Relaxed surfaces of MgZnSe2 (R3m)

Miller indices refer to the conventional cell with roughly a = 4.1 Å, c = 20.3 Å. A slab's termination, or an adsorbate's site, needn't be the most stable one. Unless it was free, the lattice is the bulk crystal's, which may come from another functional.

A (11-20) slab (7 Mg, 14 Se and 7 Zn atoms), relaxed in r2SCAN:
28
Lattice="7.1028 0 0 2.3676 6.7248 0 0 0 26.6223" pbc="T T F"
Se 4.677 0.925 6.907
Se 2.371 4.135 7.129
Mg 9.234 6.606 7.486
Zn 4.469 3.149 7.713
Mg 3.603 0.061 9.052
Se 1.234 0.971 9.192
Zn 1.264 3.437 9.183
Se 5.988 4.204 9.271
Se 4.763 0.931 11.198
Mg 0.057 0.061 11.266
Zn 4.781 3.393 11.302
Se 2.422 4.199 11.274
Mg 3.62 0.055 13.311
Se 1.244 0.961 13.311
Zn 1.245 3.414 13.311
Se 5.979 4.19 13.311
Zn 4.781 3.393 15.32
Se 2.422 4.199 15.349
Mg 0.057 0.061 15.357
Se 4.763 0.931 15.424
Se 1.234 0.971 17.431
Zn 1.264 3.437 17.439
Se 5.988 4.204 17.351
Mg 3.603 0.061 17.57
Zn 4.469 3.149 18.909
Mg 9.234 6.606 19.136
Se 2.371 4.135 19.493
Se 4.677 0.925 19.715

A (01-18) slab (7 Mg, 14 Se and 7 Zn atoms), relaxed in r2SCAN with the first 12 atoms held:
28
Lattice="4.1008 0 0 0 11.6151 0 0 0 26.7563" pbc="T T F"
Zn 2.05 2.984 11.315
Se 0 4.405 11.272
Mg 2.05 8.794 11.32
Se 0 10.283 11.372
Se 2.05 1.509 13.328
Zn 0 0.088 13.372
Mg 0 5.899 13.376
Se 2.05 7.387 13.428
Mg 2.05 3.003 15.432
Zn 2.05 8.808 15.428
Se 0 10.229 15.385
Se 0 4.492 15.484
Se 0 4.72 7.016
Se 0 10.144 7.134
Mg 2.05 3.481 7.625
Zn 2.05 9.055 7.743
Mg 0 0.054 9.202
Zn 0 5.818 9.174
Se 2.05 1.583 9.274
Se 2.05 7.222 9.301
Se 2.05 7.31 17.395
Zn 0 5.912 17.5
Mg 0 0.033 17.622
Se 2.05 1.572 17.555
Zn 2.05 3.502 18.987
Mg 2.05 9.054 19.222
Se 0 4.619 19.574
Se 0 10.304 19.778
